Relaxed structures: amorphous La53Te47 oxide

A learned potential made each cell by melting and quenching, and DFT then relaxed it at 0 K.

A cell of the glass, with its volume free (La20O64Te17), relaxed in r2SCAN+rVV10:
101
Lattice="11.9 0 0 0 11.9 0 0 0 11.9" pbc="T T T"
O 11.052 5.151 0
La 8.858 2.715 0.327
Te 5.781 7.063 0.437
O 2.334 8.925 0.48
La 0.079 9.808 0.545
O 9.423 9.561 0.657
O 1.097 0.149 0.86
O 10.077 0.389 0.871
O 4.664 10.353 0.919
O 11.359 2.631 0.994
Te 2.759 1.361 1.131
Te 0.378 4.276 1.122
O 6.582 5.505 1.13
O 4.36 2.743 1.224
La 5.806 0.65 1.255
La 9.147 6.318 1.287
Te 8.717 11.109 1.473
O 11.163 7.861 1.845
O 7.441 1.924 2.101
O 8.798 4.326 2.212
O 1.85 2.187 2.543
O 4.151 6.284 2.462
O 11.643 4.874 2.749
O 7.414 7.969 2.692
La 11.627 0.752 2.882
Te 2.351 6.711 2.878
La 6.364 3.949 2.954
La 5.102 9.157 2.973
O 0.274 10.046 2.998
O 9.546 11.044 3.144
O 6.083 11.178 3.216
O 4.58 1.459 3.51
Te 10.903 8.584 3.554
O 9.589 6.707 3.737
O 3.019 8.228 3.811
O 9.939 1.815 4.241
La 10.047 4.344 4.413
O 2.297 5.548 4.359
O 0.428 7.679 4.403
Te 7.798 7.509 4.501
O 7.137 5.751 4.596
Te 8.246 1.146 4.676
La 2.805 2.973 4.742
O 3.83 10.851 4.68
Te 5.186 0.254 4.821
O 0.362 2.71 4.759
O 7.614 2.933 4.931
O 4.85 4.09 4.863
O 5.933 8.191 4.911
O 0.468 0.056 5.089
La 1.749 9.801 5.226
La 4.483 6.366 5.431
Te 0.009 1.496 6.224
O 4.344 1.515 6.188
O 8.536 0.867 6.524
O 10.781 4.936 6.548
La 0.718 6.578 6.588
O 2.89 7.416 6.767
O 1.766 1.724 6.872
La 6.038 3.46 6.857
O 2.05 4.489 6.865
O 0.19 9.046 6.913
Te 6.671 9.808 7.286
O 2.291 10.555 7.426
O 5.096 5.399 7.484
O 11.538 11.728 7.747
O 6.039 8.226 7.972
O 5.429 11.016 7.972
La 3.526 0.461 8.296
O 7.894 4.243 8.29
Te 0.685 10.247 8.441
Te 2.239 3.55 8.451
O 8.03 10.132 8.597
La 9.357 0.27 8.699
La 10.334 4.396 8.765
La 4.08 7.115 8.811
O 5.085 2.545 8.945
O 0.051 6.178 8.948
O 8.892 6.743 8.99
O 0.508 3.195 9.09
O 2.679 5.012 9.603
Te 7.502 5.616 9.57
O 1.988 8.018 9.611
O 1.628 11.824 9.633
Te 6.458 1.354 9.927
O 9.934 2.159 9.928
La 9.164 8.832 10.23
O 10.544 10.835 10.204
Te 0.869 6.815 10.505
O 4.886 0.6 10.671
La 0.097 1.218 10.729
O 4.756 8.622 10.708
O 8.645 4.853 10.87
O 11.366 8.049 10.881
O 6.579 2.832 11.13
La 4.367 3.75 11.072
O 4.82 6.047 11.078
O 7.594 0.449 11.289
Te 3.58 9.906 11.346
O 7.418 7.457 11.407
O 2.214 2.392 11.534

A cell of the glass, with its volume free (La20O66Te18), relaxed in r2SCAN+rVV10:
104
Lattice="12.0975 0 0 0 12.0975 0 0 0 12.0975" pbc="T T T"
O 9.501 10.652 0.049
O 2.769 3.853 0.07
O 4.298 8.746 0.323
Te 4.381 0.304 0.368
O 6.797 2.204 0.403
Te 5.458 3.53 0.463
La 7.849 0.09 0.949
O 9.447 7.874 0.871
O 6.535 4.912 1.155
O 3.229 11.202 1.358
O 9.49 4.596 1.55
O 9.355 1.83 1.589
O 2.071 6.381 1.771
O 5.518 0.196 2.034
La 7.878 6.783 1.99
O 11.964 11.675 1.956
O 4.631 3.06 2.067
La 10.907 9.481 2.081
O 11.988 3.236 2.166
O 1.455 9.082 2.21
O 7.151 10.091 2.409
La 2.213 3.858 2.455
Te 8.32 3.457 2.578
La 4.834 9.867 2.563
O 11.648 7.271 2.96
O 5.774 7.489 2.987
O 9.35 11.298 3.029
La 10.968 1.173 3.18
O 2.326 1.622 3.349
Te 1.45 7.314 3.272
La 1.733 11.466 3.327
La 11.021 5.044 3.561
O 8.146 5.162 3.749
O 8.973 8.514 3.667
La 4.579 1.597 3.959
O 1.086 5.262 4.041
Te 8.149 10.154 4.001
O 9.569 3.047 4.059
O 3.945 11.316 4.175
O 3.97 4.243 4.37
O 3.759 8.511 4.473
O 11.934 10.141 4.536
O 6.83 2.547 4.609
Te 5.328 7.561 4.809
O 6.202 9.215 5.125
O 11.251 0.529 5.503
Te 7.596 0.977 5.539
O 5.834 0.398 5.885
La 8.027 4.3 5.948
O 10.218 5.739 6.011
O 1.691 11.657 5.973
Te 3.76 4.38 6.194
Te 12.03 11.02 6.179
Te 9.524 7.488 6.33
La 4.008 10.559 6.312
O 7.738 6.848 6.409
O 3.88 2.539 6.5
O 5.542 4.787 6.74
Te 12.05 2.549 6.792
O 1.809 9.092 6.904
O 7.629 2.131 7.048
O 8.533 11.823 6.991
O 10.245 3.051 7.092
O 4.325 8.24 7.59
O 0.6 3.914 7.935
Te 7.877 10.134 7.899
O 6.165 10.897 8.043
O 11.985 1.166 8.088
O 9.922 7.475 8.144
La 5.308 1.618 8.198
O 3.874 11.976 8.212
Te 2.515 8.049 8.25
La 6.174 6.6 8.385
O 8.244 4.985 8.574
La 10.782 5.15 8.748
La 9.375 1.317 8.763
O 7.127 8.652 9.169
La 1.954 0.461 9.384
O 2.653 9.47 9.478
O 8.598 10.882 9.46
O 7.274 2.38 9.599
O 3.489 2.4 9.684
La 5.024 9.998 9.931
O 9.837 3.391 10.018
O 6.001 4.897 9.959
O 4.635 7.44 10.107
Te 7.761 4.096 10.229
Te 2.249 3.754 10.39
O 10.642 6.826 10.522
O 1.016 2.36 10.674
O 10.342 0.763 10.947
O 1.376 7.342 10.91
La 8.958 8.483 10.912
Te 10.966 11.001 10.867
O 3.418 11.479 10.966
O 0.118 4.832 11.081
O 0.668 11.57 11.128
O 5.874 11.41 11.714
Te 12.029 6.603 11.807
O 11.639 9.321 11.838
Te 4.938 7.035 11.911
O 6.751 7.572 11.941
La 1.915 9.596 11.95
La 11.073 2.825 12.053

A cell of the glass, with its volume free (La20O66Te18), relaxed in r2SCAN+rVV10:
104
Lattice="12.0751 0 0 0 12.0751 0 0 0 12.0751" pbc="T T T"
O 3.111 11.975 0.156
La 3.059 2.886 0.294
Te 8.917 10.412 0.539
La 5.478 11.214 0.494
Te 11.697 4.019 0.646
O 5.345 1.848 0.729
La 8.301 2.028 0.887
Te 6.91 5.437 0.92
La 10.143 7.055 0.989
O 3.243 9.405 1.276
O 1.438 4.292 1.508
O 1.537 1.277 1.69
Te 2.126 11.535 1.704
O 7.34 0.152 1.787
O 8.565 5.297 1.85
O 10.586 0.116 1.885
O 11.251 2.99 2.161
La 1.451 6.477 2.345
O 0.252 8.666 2.416
O 11.313 5.783 2.545
O 6.044 9.881 2.488
Te 5.373 2.129 2.646
O 3.906 3.29 2.615
O 6.839 3.301 2.581
O 9.121 8.459 2.661
O 3.499 11.689 2.972
O 3.566 6.795 3.354
La 4.223 9.049 3.464
La 1.303 2.878 3.592
Te 10.46 0.257 3.749
O 9.389 1.795 3.847
La 9.779 4.438 3.803
Te 7.807 7.733 3.777
La 6.93 11.35 4.028
O 0.122 0.735 4.222
Te 0.134 9.05 4.234
O 2.141 5.005 4.474
O 1.866 9.8 4.514
O 8.916 6.583 4.73
O 0.581 7.339 4.816
Te 3.936 5.854 4.997
O 7.677 9.178 5.004
O 2.889 1.967 5.111
O 11.756 3.744 5.138
O 4.991 10.507 5.169
O 5.722 1.263 5.292
O 5.046 7.492 5.349
La 3.06 11.736 5.584
O 9.28 3.907 6.064
O 7.836 11.984 6.344
Te 7.256 1.702 6.41
La 0.733 5.398 6.438
Te 3.907 2.72 6.531
Te 10.511 2.603 6.566
O 3.036 6.309 6.631
La 5.96 9.079 6.883
Te 9.837 8.071 7.13
O 2.394 3.59 7.294
Te 2.11 8.756 7.433
O 3.757 1.098 7.462
O 11.029 6.675 7.473
O 8.095 7.36 7.492
O 3.462 10.1 7.537
Te 6.615 5.523 7.694
O 0.598 9.837 7.712
O 1.216 0.467 7.844
O 9.153 1.958 7.889
O 11.376 3.659 7.901
O 6.418 1.58 8.083
O 5.162 4.397 8.31
O 5.795 7.005 8.603
O 6.956 9.881 8.716
Te 11.911 11.615 8.722
O 9.859 8.814 8.843
La 1.216 2.702 9.131
O 7.674 4.944 9.097
O 2.406 8.061 9.142
La 7.765 11.977 9.363
O 1.102 5.356 9.513
O 11.388 1.265 9.606
La 3.646 5.913 9.562
La 3.507 11.834 9.564
La 9.462 3.513 9.721
La 7.839 8.162 9.972
Te 11.996 6.761 10.11
O 3.175 1.978 10.151
La 5.737 2.756 10.181
O 0.867 11.304 10.282
O 5.615 0.233 10.372
O 10.419 5.808 10.503
O 7.938 1.917 10.601
O 4.236 9.765 10.802
O 4.262 4.41 11.106
O 0.736 2.895 11.537
Te 2.76 8.878 11.545
O 7.393 10.196 11.489
O 9.52 11.802 11.47
O 3.458 7.166 11.653
O 9.763 8.976 11.711
O 10.279 2.77 11.85
O 7.314 4.061 11.818
La 11.681 0.751 11.931
O 0.377 6.869 11.969
O 7.641 6.868 12.008

A cell of the glass, with its volume free (La20O64Te17), relaxed in r2SCAN+rVV10:
101
Lattice="12.0231 0 0 0 12.0231 0 0 0 12.0231" pbc="T T T"
O 0.726 9.751 0.086
Te 2.566 6.571 0.235
La 6.772 0.11 0.558
La 10.564 7.504 0.61
O 7.241 9.535 0.925
Te 9.22 2.595 0.98
Te 7.134 7.68 1.208
O 4.412 11.743 1.203
O 8.098 4.081 1.352
O 10.436 9.835 1.456
O 1.767 0.165 1.646
Te 3.922 1.527 1.597
O 5.753 2.065 1.818
O 4.678 4.762 1.778
O 10.802 5.623 1.895
Te 0.496 1.582 1.959
O 2.907 9.502 2.016
O 8.421 1.287 2.064
O 8.667 7.515 2.305
O 11.332 0.259 2.599
O 10.368 2.999 2.564
La 0.751 9.996 2.633
O 0.423 7.604 2.76
O 6.671 11.46 2.862
Te 0.277 5.754 3.076
O 6.233 8.424 3.236
La 8.625 10.306 3.245
La 4.605 10.391 3.279
La 8.986 4.999 3.41
O 4.172 0.823 3.494
O 0.987 2.174 3.649
Te 4.874 5.133 3.598
O 6.705 5.544 3.62
La 6.699 1.614 3.942
O 10.948 10.052 4.334
O 4.946 3.459 4.4
La 10.413 1.452 4.581
O 11.146 5.884 4.576
O 8.585 0.116 4.699
O 1.86 5.413 4.848
O 8.781 3.254 4.902
O 2.864 10.992 4.995
Te 6.303 8.01 5.09
O 4.634 8.804 5.321
O 7.432 9.477 5.371
Te 3.547 0.677 5.54
O 5.412 0.289 5.656
Te 1.995 3.714 5.706
O 11.781 0.086 6.098
Te 11.561 10.278 6.12
O 0.174 3.643 6.241
La 0.51 6.257 6.815
O 9.827 10.112 6.854
La 7.647 11.577 6.896
La 9.84 3.646 7.024
Te 9.401 7.882 7.023
La 3.209 9.63 7.107
O 9.351 1.503 7.233
O 2.546 4.605 7.275
O 3.293 0.125 7.425
O 9.487 5.972 7.389
O 1.813 7.861 7.705
Te 6.362 3.247 7.764
O 6.166 5.237 7.8
O 11.107 8.013 7.804
O 5.667 10.327 8.002
O 4.621 7.87 8.283
O 6.647 1.329 8.413
O 8.286 8.164 8.511
O 0.94 10.527 8.465
O 7.982 3.601 8.761
Te 0.878 0.353 8.89
La 4.144 5.642 8.95
O 8.425 11.32 8.982
O 4.96 3.207 9.067
O 0.423 5.782 9.122
O 10.761 3.459 9.324
La 4.608 0.672 9.426
Te 5.274 9.234 9.486
La 9.065 1.359 9.606
La 7.947 5.914 9.553
O 3.543 10.016 9.551
La 0.704 8.399 9.675
O 11.335 0.258 9.925
O 2.137 0.302 10.284
Te 11.69 4.666 10.429
La 8.245 9.73 10.422
O 5.991 5.64 10.591
O 5.78 10.965 10.697
O 10.226 5.794 10.778
O 10.602 9.436 10.769
O 3.065 5.175 11.14
O 3.028 7.972 11.092
O 4.52 1.742 11.638
O 7.676 2.157 11.553
O 8.251 7.441 11.643
O 0.729 6.699 11.75
O 9.104 11.569 11.683
La 5.837 3.767 11.92
La 2.907 10.491 11.896
Te 10.984 10.946 11.951

A cell of the glass, with its volume free (La18O61Te17), relaxed in r2SCAN+rVV10:
96
Lattice="11.7734 0 0 0 11.7734 0 0 0 11.7734" pbc="T T T"
O 0.673 9.124 0.004
Te 8.062 2.281 0.059
Te 4.07 6.859 0.114
O 6.267 4.83 0.434
O 10.514 7.445 0.58
Te 7.626 6.112 0.733
La 4.485 2.975 0.846
O 0.91 3.402 0.97
Te 5.639 11.143 1.064
O 10.071 11.125 1.066
O 4.094 0.506 1.211
O 6.547 1.44 1.157
Te 0.546 7.412 1.208
La 11.447 1.302 1.322
O 8.98 1.951 1.707
O 8.78 4.885 1.653
O 4.323 9.721 1.653
O 3.143 4.819 1.819
O 1.373 11.386 2.05
O 11.738 5.7 2.069
Te 1.65 3.948 2.632
O 5.739 6.413 2.663
O 2.622 2.285 2.81
La 8.446 11.69 2.801
O 5.442 3.582 2.927
Te 0.264 10.07 3.053
O 11.222 2.63 3.245
O 8.14 9.221 3.194
O 5.869 11.305 3.193
La 7.781 3.446 3.332
La 5.655 8.733 3.395
La 3.289 0.109 3.544
Te 4.801 5.207 3.78
O 10.821 11.305 3.771
O 10.787 8.376 4.023
O 8.664 1.53 4.359
La 11.012 5.915 4.416
O 1.605 10.027 4.387
O 1.33 6.493 4.775
Te 9.149 8.94 4.771
O 9.446 3.99 4.918
Te 10.635 2.456 5.025
O 6.293 4.88 4.964
O 4.67 7.227 5.002
O 8.606 7.181 5.05
O 4.312 10.141 5.147
O 0.204 3.803 5.496
O 6.805 9.33 5.723
O 3.786 1.091 5.782
La 2.552 7.932 5.826
Te 5.823 10.984 5.917
La 6.594 6.77 6.348
Te 4.009 2.865 6.353
O 10.772 6.454 6.875
Te 8.063 3.219 7.151
O 5.447 2.622 7.52
O 9.945 3.151 7.475
O 2.664 3.114 7.623
La 0.706 4.635 7.571
O 7.723 5.007 7.572
O 1.913 6.572 7.702
O 5.496 10.749 7.739
O 8.125 0.244 7.856
O 3.072 9.233 8.023
Te 2.133 10.97 8.038
Te 8.833 10.305 8.146
Te 9.783 6.739 8.436
O 5.748 6.887 8.407
O 0.859 1.068 8.478
O 7.778 2.769 8.969
O 10.614 8.318 9.042
O 3.283 0.161 9.198
La 10.209 1.573 9.236
La 6.008 0.905 9.327
O 10.188 10.98 9.253
O 10.999 5.683 9.397
La 5.29 8.895 9.377
La 1.336 7.794 9.49
O 7.77 9.603 9.524
O 1.191 10.232 9.483
O 0.431 3.318 9.702
La 6.144 4.826 9.712
Te 1.854 2.039 9.779
O 5.308 2.719 10.49
O 3.95 5.48 10.655
O 8.131 0.724 10.785
O 8.384 5.719 10.805
O 3.349 8.303 10.799
O 5.086 10.906 10.935
O 1.145 0.917 11.176
O 10.069 2.578 11.299
La 10.105 9.579 11.278
O 5.818 7.42 11.352
O 1.165 6.405 11.501
La 2.513 10.671 11.611
La 10.905 4.813 11.669

A cell of the glass, with its volume free (La20O64Te17), relaxed in r2SCAN+rVV10:
101
Lattice="11.8596 0 0 0 11.8596 0 0 0 11.8596" pbc="T T T"
O 0.651 1.373 0.149
O 8.083 1.742 0.125
O 9.24 3.966 0.161
O 1.793 5.914 0.179
Te 1.559 4.068 0.467
La 10.588 9.328 0.517
Te 10.391 5.298 0.756
La 2.989 7.835 1.04
O 4.864 6.127 1.108
O 3.533 10.09 1.097
La 10.325 1.45 1.22
Te 4.38 1.709 1.15
O 5.712 0.39 1.322
O 11.671 4.082 1.648
O 0.955 8.827 1.732
La 1.494 11.267 1.711
O 10.935 11.177 1.799
O 5.309 3.001 2.125
O 2.432 4.085 2.214
La 7.071 7.296 2.233
La 7.691 3.444 2.284
O 9.262 5.4 2.341
O 3.36 0.916 2.5
O 9.681 8.51 2.622
O 7.326 9.937 2.63
O 4.985 8.144 3.131
La 5.025 10.678 3.057
O 0.197 1.578 3.169
O 9.101 1.937 3.18
O 6.616 5.354 3.155
La 4.408 4.853 3.468
O 2.785 6.911 3.608
O 11.728 6.101 3.86
La 0.627 8.2 3.902
Te 8.738 9.558 3.904
La 0.703 3.922 3.974
O 1.005 11.023 4.146
O 2.986 9.559 4.318
O 7.873 7.992 4.503
Te 11.5 0.406 4.599
Te 3.976 7.986 4.744
O 8.099 3.82 4.834
La 9.623 5.953 4.757
O 4.579 0.122 5.02
O 5.186 2.941 5.173
O 10.436 8.502 5.246
Te 3.746 1.784 5.312
Te 9.012 2.262 5.428
O 2.594 4.309 5.408
O 5.543 9.486 5.422
O 10.877 4.023 5.53
O 7.498 1.178 5.691
O 4.887 5.772 5.66
O 0.683 1.419 5.855
La 2.118 10.848 6.381
O 1.002 8.633 6.507
O 11.567 10.897 6.571
La 6.57 4.296 6.842
Te 3.113 5.449 6.832
O 8.407 6.089 6.81
Te 6.478 8.829 6.932
O 7.829 10.098 6.92
Te 11.032 8.962 6.994
O 3.76 1.277 7.167
O 8.92 2.941 7.283
La 6.353 0.309 7.484
La 11.598 3.175 7.53
O 10.947 6.936 7.568
O 4.219 4.302 7.807
O 1.493 4.833 7.849
O 5.392 9.814 8.155
O 6.321 2.551 8.488
Te 9.158 6.263 8.524
O 2.285 10.557 8.714
O 10.333 4.816 8.938
O 7.65 5.077 9.07
O 8.173 0.345 9.157
O 10.558 1.611 9.2
Te 9.97 11.677 9.244
La 4.11 2.415 9.325
O 1.551 2.487 9.368
La 8.42 2.973 9.736
La 0.663 6.055 9.653
Te 0.94 9.309 9.667
O 5.502 0.25 9.96
Te 1.115 0.87 10.242
O 2.377 8.225 10.239
O 5.273 6.776 10.326
La 4.067 10.366 10.325
Te 7.115 8.169 10.485
O 11.523 8.015 10.561
O 2.907 0.614 10.79
O 4.103 4.196 10.95
O 8.5 9.416 10.986
O 11.76 4.449 11.113
O 10.004 11.583 11.113
O 0.895 10.398 11.206
Te 5.561 5.289 11.408
O 5.902 9.226 11.489
La 7.28 11.584 11.468
O 7.675 6.945 11.8
